Relaxed point defects in Hf4Ir2Pd2Sn2AsSb (R3m)

Each is one defect in a periodic cell, named by the atoms that it adds and removes. Nearby atoms may have rearranged, and its site needn't be the most stable one. Unless it was free, the lattice is the bulk crystal's, which may come from another functional.

One interstitial He atom (As4HeHf16Ir8Pd8Sb4Sn8), relaxed in r2SCAN with the lattice free:
49
Lattice="-4.4328 -7.6779 0 -4.4328 7.6779 0 0 -20.4744 -14.4719" pbc="T T T"
He -4.437 -15.345 -13.522
As -4.437 -25.582 -12.688
As -6.629 -21.729 -12.676
As -2.245 -21.729 -12.676
As -4.437 -17.933 -12.676
Ir -4.437 -20.464 -11.873
Ir -6.662 -16.63 -11.867
Ir -2.212 -16.63 -11.867
Ir -4.437 -12.776 -11.867
Hf -4.437 -23.028 -10.981
Hf -6.657 -19.182 -10.981
Hf -2.217 -19.182 -10.981
Hf -4.437 -15.345 -10.964
Sn -4.437 -20.464 -9.128
Sn -6.653 -16.625 -9.124
Sn -2.221 -16.625 -9.124
Sn -4.437 -12.786 -9.124
Pd -4.437 -15.345 -8.186
Pd -6.654 -11.507 -8.19
Pd -2.22 -11.507 -8.19
Pd -4.437 -7.666 -8.19
Hf -4.437 -17.906 -7.295
Hf -6.655 -14.065 -7.295
Hf -2.219 -14.065 -7.295
Hf -4.437 -10.227 -7.303
Sb -4.437 -15.345 -5.461
Sb -6.653 -11.506 -5.464
Sb -2.221 -11.506 -5.464
Sb -4.437 -7.668 -5.464
Ir -4.437 -10.227 -4.593
Ir -6.653 -6.387 -4.584
Ir -2.221 -6.387 -4.584
Ir -4.437 -2.549 -4.584
Hf -4.437 -12.786 -3.629
Hf -6.653 -8.947 -3.629
Hf -2.221 -8.947 -3.629
Hf -4.437 -5.108 -3.629
Sn -4.437 -10.227 -1.85
Sn -6.659 -6.391 -1.821
Sn -2.216 -6.391 -1.821
Sn -4.437 -2.543 -1.821
Pd -4.437 -5.108 -0.858
Pd -6.657 -1.271 -0.85
Pd -2.217 -1.271 -0.85
Pd -4.437 2.574 -0.85
Hf -4.437 -7.651 -0.006
Hf -6.639 -3.837 -0.006
Hf -2.235 -3.837 -0.006
Hf -4.437 0.011 -0.003
